Relaxed point defects in W (Im-3m)

Each is one defect in a periodic cell, named by the atoms that it adds and removes. Nearby atoms may have rearranged, and its site needn't be the most stable one. Unless it was free, the lattice is the bulk crystal's, which may come from another functional.

Hg in place of one W atom (HgW53), relaxed in r2SCAN:
54
Lattice="0 0 -9.5066 0 9.5066 0 9.5066 0 0" pbc="T T T"
W 1.621 1.621 -7.885
W 4.753 1.587 -7.92
W 7.885 1.621 -7.885
W 1.587 4.753 -7.92
W 4.753 4.753 -7.923
W 7.92 4.753 -7.92
W 1.621 7.885 -7.885
W 4.753 7.92 -7.92
W 7.885 7.885 -7.885
W 0 0 -6.351
W 3.173 0 -6.334
W 6.334 0 -6.334
W 0 3.173 -6.334
W 3.174 3.174 -6.333
W 6.333 3.174 -6.333
W 0 6.334 -6.334
W 3.174 6.333 -6.333
W 6.333 6.333 -6.333
W 1.587 1.587 -4.753
W 4.753 1.584 -4.753
W 7.92 1.587 -4.753
W 1.584 4.753 -4.753
W 4.753 4.753 -4.753
W 7.923 4.753 -4.753
W 1.587 7.92 -4.753
W 4.753 7.923 -4.753
W 7.92 7.92 -4.753
W 0 0 -3.156
W 3.173 0 -3.173
W 6.334 0 -3.173
W 0 3.173 -3.173
W 3.174 3.174 -3.174
W 6.333 3.174 -3.174
W 0 6.334 -3.173
W 3.174 6.333 -3.174
W 6.333 6.333 -3.174
W 1.621 1.621 -1.621
W 4.753 1.587 -1.587
W 7.885 1.621 -1.621
W 1.587 4.753 -1.587
W 4.753 4.753 -1.584
W 7.92 4.753 -1.587
W 1.621 7.885 -1.621
W 4.753 7.92 -1.587
W 7.885 7.885 -1.621
Hg 0 0 0
W 3.156 0 0
W 6.351 0 0
W 0 3.156 0
W 3.173 3.173 0
W 6.334 3.173 0
W 3.173 6.334 0
W 6.334 6.334 0
W 0 6.351 0
